Relaxed structures: amorphous B0.9Ba0.1O1.45 on GaN

The learned potential PET-MAD made the insulator by melting and quenching. DFT then relaxed each cell, the stacks only partly.

A periodic stack with two interfaces, and hydrogen caps where the channel is cut (B48Ba5Ga120H18N120O86), relaxed in r2SCAN:
397
Lattice="9.5674 5.5237 0 -9.5674 5.5237 0 0 0 50.4498" pbc="T T T"
Ga -6.353 5.603 -0.002
Ga 3.195 5.599 0.014
Ga -4.754 2.751 0.074
Ga 4.769 2.819 0.066
Ga 1.576 2.783 0.35
N -3.208 7.34 0.534
N -7.948 4.638 0.575
N -4.804 4.614 0.637
N -1.586 4.574 0.55
N 1.572 4.636 0.641
N 7.956 4.605 0.566
N 0.005 1.839 0.7
N 3.191 1.894 0.717
N 4.744 4.631 0.692
N 6.399 7.314 0.666
N -0.001 7.357 0.677
N 3.167 7.415 0.682
Ga -1.594 4.596 2.546
Ga 7.963 4.605 2.542
Ga -3.183 7.356 2.549
Ga -0.019 1.831 2.634
Ga -7.97 4.605 2.557
Ga -4.785 4.602 2.583
Ga 1.591 4.63 2.624
Ga 4.784 4.616 2.607
Ga 6.384 7.348 2.587
Ga 0.002 7.367 2.597
Ga 3.182 7.377 2.602
Ga -6.366 7.363 2.658
N 0 0 3.237
N -4.784 2.762 3.237
N -1.595 2.762 3.237
N 1.595 2.762 3.237
N 4.784 2.762 3.237
N -6.378 5.524 3.237
N -3.189 5.524 3.237
N 0 5.524 3.237
N 3.189 5.524 3.237
N 6.378 5.524 3.237
N -1.595 8.286 3.237
N 1.595 8.286 3.237
Ga 0 0 5.194
Ga -4.784 2.762 5.194
Ga -1.595 2.762 5.194
Ga 1.595 2.762 5.194
Ga 4.784 2.762 5.194
Ga -6.378 5.524 5.194
Ga -3.189 5.524 5.194
Ga 0 5.524 5.194
Ga 3.189 5.524 5.194
Ga 6.378 5.524 5.194
Ga -1.595 8.286 5.194
Ga 1.595 8.286 5.194
N -3.189 1.841 5.835
N 0 1.841 5.835
N 3.189 1.841 5.835
N -7.973 4.603 5.835
N -4.784 4.603 5.835
N -1.595 4.603 5.835
N 1.595 4.603 5.835
N 4.784 4.603 5.835
N 7.973 4.603 5.835
N -3.189 7.365 5.835
N 0 7.365 5.835
N 3.189 7.365 5.835
Ga -3.189 1.841 7.792
Ga 0 1.841 7.792
Ga 3.189 1.841 7.792
Ga -7.973 4.603 7.792
Ga -4.784 4.603 7.792
Ga -1.595 4.603 7.792
Ga 1.595 4.603 7.792
Ga 4.784 4.603 7.792
Ga 7.973 4.603 7.792
Ga -3.189 7.365 7.792
Ga 0 7.365 7.792
Ga 3.189 7.365 7.792
N 0 0 8.432
N -4.784 2.762 8.432
N -1.595 2.762 8.432
N 1.595 2.762 8.432
N 4.784 2.762 8.432
N -6.378 5.524 8.432
N -3.189 5.524 8.432
N 0 5.524 8.432
N 3.189 5.524 8.432
N 6.378 5.524 8.432
N -1.595 8.286 8.432
N 1.595 8.286 8.432
Ga 0 0 10.389
Ga -4.784 2.762 10.389
Ga -1.595 2.762 10.389
Ga 1.595 2.762 10.389
Ga 4.784 2.762 10.389
Ga -6.378 5.524 10.389
Ga -3.189 5.524 10.389
Ga 0 5.524 10.389
Ga 3.189 5.524 10.389
Ga 6.378 5.524 10.389
Ga -1.595 8.286 10.389
Ga 1.595 8.286 10.389
N -3.189 1.841 11.029
N 0 1.841 11.029
N 3.189 1.841 11.029
N -7.973 4.603 11.029
N -4.784 4.603 11.029
N -1.595 4.603 11.029
N 1.595 4.603 11.029
N 4.784 4.603 11.029
N 7.973 4.603 11.029
N -3.189 7.365 11.029
N 0 7.365 11.029
N 3.189 7.365 11.029
H -3.189 1.841 12.049
H 0 1.841 12.049
H 3.189 1.841 12.049
H -7.973 4.603 12.049
H -1.595 4.603 12.049
H 4.784 4.603 12.049
H -3.189 7.365 12.049
H 0 7.365 12.049
H 3.189 7.365 12.049
H -3.189 1.841 16.009
H 0 1.841 16.009
H 3.189 1.841 16.009
H -7.973 4.603 16.009
H -1.595 4.603 16.009
H 4.784 4.603 16.009
H -3.189 7.365 16.009
H 0 7.365 16.009
H 3.189 7.365 16.009
N -3.189 1.841 17.029
N 0 1.841 17.029
N 3.189 1.841 17.029
N -7.973 4.603 17.029
N -4.784 4.603 17.029
N -1.595 4.603 17.029
N 1.595 4.603 17.029
N 4.784 4.603 17.029
N 7.973 4.603 17.029
N -3.189 7.365 17.029
N 0 7.365 17.029
N 3.189 7.365 17.029
Ga 0 0 17.669
Ga -4.784 2.762 17.669
Ga -1.595 2.762 17.669
Ga 1.595 2.762 17.669
Ga 4.784 2.762 17.669
Ga -6.378 5.524 17.669
Ga -3.189 5.524 17.669
Ga 0 5.524 17.669
Ga 3.189 5.524 17.669
Ga 6.378 5.524 17.669
Ga -1.595 8.286 17.669
Ga 1.595 8.286 17.669
N 0 0 19.626
N -4.784 2.762 19.626
N -1.595 2.762 19.626
N 1.595 2.762 19.626
N 4.784 2.762 19.626
N -6.378 5.524 19.626
N -3.189 5.524 19.626
N 0 5.524 19.626
N 3.189 5.524 19.626
N 6.378 5.524 19.626
N -1.595 8.286 19.626
N 1.595 8.286 19.626
Ga -3.189 1.841 20.266
Ga 0 1.841 20.266
Ga 3.189 1.841 20.266
Ga -7.973 4.603 20.266
Ga -4.784 4.603 20.266
Ga -1.595 4.603 20.266
Ga 1.595 4.603 20.266
Ga 4.784 4.603 20.266
Ga 7.973 4.603 20.266
Ga -3.189 7.365 20.266
Ga 0 7.365 20.266
Ga 3.189 7.365 20.266
N -3.189 1.841 22.223
N 0 1.841 22.223
N 3.189 1.841 22.223
N -7.973 4.603 22.223
N -4.784 4.603 22.223
N -1.595 4.603 22.223
N 1.595 4.603 22.223
N 4.784 4.603 22.223
N 7.973 4.603 22.223
N -3.189 7.365 22.223
N 0 7.365 22.223
N 3.189 7.365 22.223
Ga 0 0 22.863
Ga -4.784 2.762 22.863
Ga -1.595 2.762 22.863
Ga 1.595 2.762 22.863
Ga 4.784 2.762 22.863
Ga -6.378 5.524 22.863
Ga -3.189 5.524 22.863
Ga 0 5.524 22.863
Ga 3.189 5.524 22.863
Ga 6.378 5.524 22.863
Ga -1.595 8.286 22.863
Ga 1.595 8.286 22.863
N 0 0 24.82
N -4.784 2.762 24.82
N -1.595 2.762 24.82
N 1.595 2.762 24.82
N 4.784 2.762 24.82
N -6.378 5.524 24.82
N -3.189 5.524 24.82
N 0 5.524 24.82
N 3.189 5.524 24.82
N 6.378 5.524 24.82
N -1.595 8.286 24.82
N 1.595 8.286 24.82
Ga 1.607 4.611 25.45
Ga -3.194 7.371 25.447
Ga -0.003 7.367 25.446
Ga -0.008 1.832 25.487
Ga 3.19 1.855 25.494
Ga -4.787 4.605 25.465
Ga -1.589 4.597 25.476
Ga 4.786 4.607 25.45
Ga 3.193 7.372 25.48
Ga 6.376 7.358 25.473
Ga -1.584 10.121 25.5
Ga 1.59 10.118 25.46
N -0.021 1.809 27.447
N -4.79 4.626 27.415
N 1.643 4.647 27.386
N 4.798 4.625 27.366
N -0.009 7.345 27.378
N 6.377 7.337 27.411
N -3.217 7.372 27.365
N 3.214 7.398 27.441
N 1.601 10.079 27.386
N 3.173 1.893 27.49
N -1.567 4.589 27.458
N -1.55 10.082 27.474
Ga 1.532 2.808 28.047
Ga -6.41 5.53 28.017
Ga -3.19 5.539 27.999
Ga 0.037 5.529 27.99
Ga 1.58 8.25 28.046
Ga -1.607 2.731 28.106
Ga -4.754 2.782 28.066
Ga 4.808 2.819 28.064
Ga 6.394 5.495 28.055
Ga 3.252 5.555 28.05
Ga -1.609 8.213 28.058
Ga 0.05 11.009 28.125
O 0.888 3.324 29.714
O -6.685 5.538 29.822
O -3.177 5.713 29.832
O 3.567 5.742 29.848
O -1.673 7.646 29.846
O -2.033 2.67 29.902
O -4.464 3.028 29.894
O 5.147 3.115 29.866
O 6.489 5.181 29.86
O -9.149 5.411 29.929
O 0.493 5.674 29.945
O 1.329 7.963 29.861
B -3.248 2.813 30.426
B 5.98 4.066 30.411
B 1.17 4.451 30.358
B -2.566 6.786 30.398
B -7.896 5.359 30.52
B 0.772 6.986 30.568
B 3.238 5.358 31.088
O 2.113 4.586 31.323
O 6.378 3.789 31.742
O -7.761 5.133 31.84
O -2.966 6.923 31.754
O -3.291 2.808 31.905
Ba -5.244 5.088 31.929
O 0.483 7.115 31.901
O 3.987 5.737 32.194
B -3.549 8.071 32.186
B -2.462 2.039 32.547
Ba -0.505 10.058 32.611
B 1.137 7.171 33.135
O -4.569 7.917 33.105
O -1.697 1.315 33.173
B 3.402 6.061 33.393
O 2.043 6.216 33.466
O 0.804 8.176 33.97
B -4.374 8.402 34.368
O 4.156 6.25 34.52
O -3.073 8.62 34.746
O -7.981 4.611 35.023
O -6.651 6.563 34.99
O 2.994 8.232 35.004
O 4.141 3.081 35.196
B 1.61 8.652 35.171
B 3.626 7.131 35.467
B 3.199 2.209 35.647
B -7.12 5.42 35.648
B -2.543 8.466 36.03
O -1.207 8.556 36.104
O 1.086 8.175 36.414
O 2.558 2.489 36.814
O -4.6 4.025 36.782
O 3.786 6.841 36.791
O -6.642 5.223 36.938
B -0.159 8.077 36.919
O -3.426 8.219 37.06
O -2.379 3.734 37.446
B -3.634 3.315 37.501
B -5.494 4.763 37.487
B 5.453 3.742 37.621
O 6.035 4.992 37.572
O 7.959 6.421 37.691
B 3.122 2.744 38.036
B -1.111 3.962 37.953
B 4.282 7.078 38.011
O -0.722 5.22 38.102
B -0.503 1.529 38.206
O -0.293 2.87 38.182
O 4.234 3.531 38.221
B 7.244 5.343 38.214
O -0.421 7.605 38.161
O 5.486 7.752 38.227
O 0.491 0.75 38.784
O -5.154 5.031 38.807
B -0.107 6.306 38.824
O 1.362 6.135 38.853
O 2.554 2.108 39.107
B -7.805 6.503 39.203
O 3.67 6.688 39.187
O 7.519 4.787 39.386
B 2.315 6.705 39.569
O -7.238 5.44 39.883
B -5.85 5.387 39.917
O -0.712 6.446 40.169
B -1.684 5.658 40.713
Ba -0.163 9.162 40.681
O 2.022 7.384 40.751
Ba 6.05 6.182 40.908
O -2.928 6.272 40.922
O -1.49 4.363 41.021
O -5.247 5.618 41.109
O -1.488 2.086 41.639
B -4.003 5.906 41.639
O -3.494 3.272 41.908
B 2.59 7.842 41.941
B -1.937 3.425 42.005
O 4.008 7.734 42.022
O 8.367 5.385 42.31
B -4.675 3.164 42.509
B -1.019 1.15 42.575
O 1.834 8.367 42.883
O -3.985 5.96 43.018
O -1.554 3.783 43.348
O -5.105 3.916 43.606
O -0.474 1.686 43.755
B -4.818 5.245 43.805
B -0.744 2.993 44.094
O -5.513 5.84 44.826
O -0.186 3.562 45.236
Ba 2.327 8.68 45.325
B -5.103 6.338 46.023
B 0.111 3.058 46.455
O -5.857 7.29 46.641
O 1.869 5.783 46.654
O -3.992 5.867 46.674
O -0.087 1.756 46.79
O 3.77 7.129 46.888
O 4.177 4.743 46.989
O -4.812 3.71 47.06
B 3.215 5.815 47.346
O 0.596 3.897 47.462
B -4.011 4.768 47.514
B 0.971 5.208 47.491
B 4.528 7.975 47.639
B 4.886 4.259 48.012
B -5.722 7.286 48.006
B -0.479 1.388 48.065
O 0.193 5.974 48.461
B 0.07 7.444 48.498
O 0.135 0.305 48.619
O 4.415 2.917 48.613
O -3.296 4.762 48.65
O -1.193 7.883 48.638
O 1.207 8.176 48.607
O -1.45 2.135 48.678
O 5.955 4.726 48.677
O 2.873 5.603 48.728
O -6.046 6.196 48.718
O 4.957 7.643 48.853
Ga -3.207 5.46 50.331
Ga 6.317 5.498 50.332
Ga -0.002 0.011 50.395
Ga -1.609 2.689 50.387
Ga -0.008 5.539 50.437
Ga -1.591 8.286 50.388
Ga 1.596 8.3 50.433

A periodic stack with two interfaces, and hydrogen caps where the channel is cut (B48Ba5Ga120H18N120O86), relaxed in r2SCAN:
397
Lattice="9.5674 5.5237 0 -9.5674 5.5237 0 0 0 48.4088" pbc="T T T"
Ga -1.658 2.811 0.021
Ga 1.618 2.778 0.036
Ga -3.157 5.528 0.014
Ga 6.38 5.528 0.022
Ga 1.586 8.322 -0.004
Ga -4.779 2.806 0.057
Ga -9.492 5.523 0.07
Ga -6.315 5.489 0.08
Ga 3.192 5.553 0.117
N -3.184 7.414 0.536
N -0.031 7.387 0.542
N -0.016 1.867 0.56
N 4.787 4.594 0.627
N -7.941 4.616 0.706
N -4.719 4.622 0.731
N -1.56 4.629 0.694
N 1.605 4.612 0.661
N 8.014 4.656 0.658
N -6.38 7.342 0.659
N 3.173 7.403 0.659
N 6.355 7.358 0.654
Ga -3.187 7.375 2.539
Ga -0.011 7.368 2.542
Ga -0.006 1.847 2.575
Ga -7.966 4.603 2.627
Ga -4.771 4.607 2.633
Ga -1.589 4.611 2.607
Ga 1.589 4.606 2.604
Ga 4.787 4.595 2.589
Ga 7.978 4.606 2.596
Ga -6.373 7.361 2.596
Ga 3.185 7.377 2.606
Ga 6.374 7.363 2.599
N 0 0 3.237
N -4.784 2.762 3.237
N -1.595 2.762 3.237
N 1.595 2.762 3.237
N 4.784 2.762 3.237
N -6.378 5.524 3.237
N -3.189 5.524 3.237
N 0 5.524 3.237
N 3.189 5.524 3.237
N 6.378 5.524 3.237
N -1.595 8.286 3.237
N 1.595 8.286 3.237
Ga 0 0 5.194
Ga -4.784 2.762 5.194
Ga -1.595 2.762 5.194
Ga 1.595 2.762 5.194
Ga 4.784 2.762 5.194
Ga -6.378 5.524 5.194
Ga -3.189 5.524 5.194
Ga 0 5.524 5.194
Ga 3.189 5.524 5.194
Ga 6.378 5.524 5.194
Ga -1.595 8.286 5.194
Ga 1.595 8.286 5.194
N -3.189 1.841 5.835
N 0 1.841 5.835
N 3.189 1.841 5.835
N -7.973 4.603 5.835
N -4.784 4.603 5.835
N -1.595 4.603 5.835
N 1.595 4.603 5.835
N 4.784 4.603 5.835
N 7.973 4.603 5.835
N -3.189 7.365 5.835
N 0 7.365 5.835
N 3.189 7.365 5.835
Ga -3.189 1.841 7.791
Ga 0 1.841 7.791
Ga 3.189 1.841 7.791
Ga -7.973 4.603 7.791
Ga -4.784 4.603 7.791
Ga -1.595 4.603 7.791
Ga 1.595 4.603 7.791
Ga 4.784 4.603 7.791
Ga 7.973 4.603 7.791
Ga -3.189 7.365 7.791
Ga 0 7.365 7.791
Ga 3.189 7.365 7.791
N 0 0 8.432
N -4.784 2.762 8.432
N -1.595 2.762 8.432
N 1.595 2.762 8.432
N 4.784 2.762 8.432
N -6.378 5.524 8.432
N -3.189 5.524 8.432
N 0 5.524 8.432
N 3.189 5.524 8.432
N 6.378 5.524 8.432
N -1.595 8.286 8.432
N 1.595 8.286 8.432
Ga 0 0 10.389
Ga -4.784 2.762 10.389
Ga -1.595 2.762 10.389
Ga 1.595 2.762 10.389
Ga 4.784 2.762 10.389
Ga -6.378 5.524 10.389
Ga -3.189 5.524 10.389
Ga 0 5.524 10.389
Ga 3.189 5.524 10.389
Ga 6.378 5.524 10.389
Ga -1.595 8.286 10.389
Ga 1.595 8.286 10.389
N -3.189 1.841 11.029
N 0 1.841 11.029
N 3.189 1.841 11.029
N -7.973 4.603 11.029
N -4.784 4.603 11.029
N -1.595 4.603 11.029
N 1.595 4.603 11.029
N 4.784 4.603 11.029
N 7.973 4.603 11.029
N -3.189 7.365 11.029
N 0 7.365 11.029
N 3.189 7.365 11.029
H -3.189 1.841 12.049
H 0 1.841 12.049
H 3.189 1.841 12.049
H -7.973 4.603 12.049
H -1.595 4.603 12.049
H 4.784 4.603 12.049
H -3.189 7.365 12.049
H 0 7.365 12.049
H 3.189 7.365 12.049
H -3.189 1.841 16.009
H 0 1.841 16.009
H 3.189 1.841 16.009
H -7.973 4.603 16.009
H -1.595 4.603 16.009
H 4.784 4.603 16.009
H -3.189 7.365 16.009
H 0 7.365 16.009
H 3.189 7.365 16.009
N -3.189 1.841 17.029
N 0 1.841 17.029
N 3.189 1.841 17.029
N -7.973 4.603 17.029
N -4.784 4.603 17.029
N -1.595 4.603 17.029
N 1.595 4.603 17.029
N 4.784 4.603 17.029
N 7.973 4.603 17.029
N -3.189 7.365 17.029
N 0 7.365 17.029
N 3.189 7.365 17.029
Ga 0 0 17.669
Ga -4.784 2.762 17.669
Ga -1.595 2.762 17.669
Ga 1.595 2.762 17.669
Ga 4.784 2.762 17.669
Ga -6.378 5.524 17.669
Ga -3.189 5.524 17.669
Ga 0 5.524 17.669
Ga 3.189 5.524 17.669
Ga 6.378 5.524 17.669
Ga -1.595 8.286 17.669
Ga 1.595 8.286 17.669
N 0 0 19.626
N -4.784 2.762 19.626
N -1.595 2.762 19.626
N 1.595 2.762 19.626
N 4.784 2.762 19.626
N -6.378 5.524 19.626
N -3.189 5.524 19.626
N 0 5.524 19.626
N 3.189 5.524 19.626
N 6.378 5.524 19.626
N -1.595 8.286 19.626
N 1.595 8.286 19.626
Ga -3.189 1.841 20.266
Ga 0 1.841 20.266
Ga 3.189 1.841 20.266
Ga -7.973 4.603 20.266
Ga -4.784 4.603 20.266
Ga -1.595 4.603 20.266
Ga 1.595 4.603 20.266
Ga 4.784 4.603 20.266
Ga 7.973 4.603 20.266
Ga -3.189 7.365 20.266
Ga 0 7.365 20.266
Ga 3.189 7.365 20.266
N -3.189 1.841 22.223
N 0 1.841 22.223
N 3.189 1.841 22.223
N -7.973 4.603 22.223
N -4.784 4.603 22.223
N -1.595 4.603 22.223
N 1.595 4.603 22.223
N 4.784 4.603 22.223
N 7.973 4.603 22.223
N -3.189 7.365 22.223
N 0 7.365 22.223
N 3.189 7.365 22.223
Ga 0 0 22.863
Ga -4.784 2.762 22.863
Ga -1.595 2.762 22.863
Ga 1.595 2.762 22.863
Ga 4.784 2.762 22.863
Ga -6.378 5.524 22.863
Ga -3.189 5.524 22.863
Ga 0 5.524 22.863
Ga 3.189 5.524 22.863
Ga 6.378 5.524 22.863
Ga -1.595 8.286 22.863
Ga 1.595 8.286 22.863
N 0 0 24.82
N -4.784 2.762 24.82
N -1.595 2.762 24.82
N 1.595 2.762 24.82
N 4.784 2.762 24.82
N -6.378 5.524 24.82
N -3.189 5.524 24.82
N 0 5.524 24.82
N 3.189 5.524 24.82
N 6.378 5.524 24.82
N -1.595 8.286 24.82
N 1.595 8.286 24.82
Ga 4.774 4.606 25.442
Ga -6.38 7.362 25.43
Ga 3.17 7.372 25.441
Ga -0.008 1.838 25.481
Ga -7.969 4.604 25.479
Ga -4.783 4.587 25.514
Ga -1.59 4.609 25.478
Ga 1.599 4.605 25.478
Ga -3.186 7.367 25.478
Ga -0.005 7.357 25.469
Ga 6.378 7.351 25.469
Ga -1.577 10.131 25.453
N -6.376 7.342 27.337
N -0.04 1.855 27.447
N -7.949 4.614 27.423
N -1.596 4.61 27.416
N 1.618 4.596 27.433
N 4.741 4.596 27.378
N -0.048 7.323 27.403
N 6.365 7.266 27.431
N 3.084 7.391 27.356
N -1.517 10.138 27.373
N -4.766 4.498 27.539
N -3.198 7.377 27.46
Ga 1.576 2.749 28.005
Ga -1.656 2.77 28.046
Ga 4.752 2.775 27.953
Ga 6.383 5.396 28.025
Ga -1.577 8.313 28.045
Ga -9.523 5.543 28.107
Ga -6.356 5.505 28.075
Ga -3.176 5.508 28.111
Ga 0.006 5.494 28.093
Ga 3.196 5.577 28.06
Ga 4.744 8.092 28.061
Ga 1.512 8.297 28.052
O 4.422 6.596 29.412
O 6.517 4.23 29.519
O 1.803 2.364 29.805
O -1.96 2.961 29.8
O -6.141 6.074 29.84
B 3.024 1.827 29.918
O 4.11 2.857 29.868
O 0.166 5.31 29.918
O -3.014 5.704 29.893
O 1.321 8.117 29.851
O 0.352 10.798 29.887
O -1.104 8.538 29.956
O 2.524 5.592 30.149
B -2.097 9.402 30.43
B 3.578 6.457 30.48
B 1.229 5.401 30.706
B 0.265 8.334 30.683
B 5.026 3.028 30.92
O -3.995 2.772 30.976
B -2.625 2.946 30.956
B -3.49 6.196 31.026
B 0.388 0.339 31.094
O -3.713 7.559 31.258
O -0.607 1.212 31.411
O 4.969 4.166 31.686
O 7.357 4.332 31.714
O 3.689 7.069 31.682
B -0.661 2.414 31.998
O -8.224 5.536 32.041
B 4.693 7.971 31.965
O 0.21 8.325 31.978
O -1.911 2.98 32.143
O 1.127 5.32 32.091
O -3.714 5.402 32.113
B 6.128 4.717 32.182
O 0.467 3.059 32.413
B 0.492 4.358 32.821
O -4.818 3.037 33.196
B -8.027 4.862 33.182
O 5.971 5.656 33.165
O -6.929 4.041 33.33
B -3.927 5.79 33.414
B -5.595 4.12 33.534
O -0.133 4.718 33.992
O 8.185 5.742 33.991
O -3.082 6.682 33.983
O -4.998 5.235 34.065
B 6.863 6.027 34.13
Ba 0.421 7.402 34.278
O 0.78 10.41 34.346
B 9.183 5.393 34.854
B -0.46 3.844 35.017
B -3.137 7.647 34.969
O 6.413 6.611 35.278
O 2.805 2.827 35.422
O -1.756 3.906 35.449
O 2.087 5.718 35.446
O -4.419 8.051 35.398
O 0.429 2.966 35.53
B 4.064 3.345 35.497
O -2.019 8.159 35.467
B 3.373 5.788 35.596
O 4.288 4.687 35.696
O 4.049 7.03 35.734
B 5.329 7.408 35.69
B 1.666 2.954 36.141
O -3.83 3.072 36.237
O 8.974 5.407 36.192
B -2.471 3.242 36.398
Ba 6.683 4.323 37.174
O -1.88 2.746 37.529
O 1.676 2.895 37.523
B 0.035 10.727 37.463
O 0.955 0.658 37.77
B 1.028 1.922 38.236
O -0.398 9.735 38.216
B -2.324 2.438 38.769
O 4.817 3.666 38.821
O 7.178 6.636 39.183
O 0.438 2.264 39.44
O -2.692 3.428 39.639
B 4.418 4.589 39.574
O 4.104 5.535 40.338
B 0.741 3.064 40.491
B 7.034 6.335 40.531
Ba -0.199 8.441 40.513
O 7.113 5.041 40.927
O -6.912 6.29 40.879
B -2.76 3.157 40.979
O -0.239 3.885 40.989
O 1.981 3.022 41.097
B 2.962 2.022 41.188
O 1.669 9.669 41.232
B -0.222 5.26 41.273
O -1.5 5.898 41.342
O -2.677 1.849 41.435
O 0.845 6.011 41.379
O 4.164 2.554 41.624
B -7.117 5.111 41.63
B -2.755 5.469 41.643
O -3.823 6.306 41.697
B -4.094 7.64 41.744
O -3 4.121 41.894
O -3.108 8.571 41.876
B 6.363 4.46 42.007
Ba 2.977 5.02 42.626
O -6.392 5.099 42.816
O 5.747 5.122 42.946
B -6.563 4.589 44.037
Ba 6.323 7.384 44.34
O 3.676 6.769 44.502
O 2.786 2.537 44.632
O 0.915 4.013 44.688
O -5.445 4.125 44.699
O -7.809 4.538 44.654
O 0.414 1.68 44.867
O -1.399 4.57 44.943
B 1.391 2.726 45.065
O 8.346 5.5 45.126
B -0.017 0.555 45.439
B -0.089 4.643 45.407
B 3.413 6.327 45.639
B 3.205 2.617 45.946
B 1.456 9.815 45.976
B -5.451 4.085 46.084
B -2.139 4.369 46.122
B 7.596 4.735 46.103
O 4.399 2.703 46.519
O -8.904 5.409 46.535
O -1.575 9.044 46.522
O 1.925 2.689 46.605
O -4.869 2.981 46.642
O -1.958 3.09 46.639
O -2.941 5.324 46.62
O 0.18 5.272 46.573
O 6.545 5.475 46.587
O 1.57 8.64 46.594
O -6.117 5.106 46.709
O 3.17 5.662 46.681
Ga 4.742 2.758 48.33
Ga -1.604 8.38 48.271
Ga 0.009 5.516 48.368
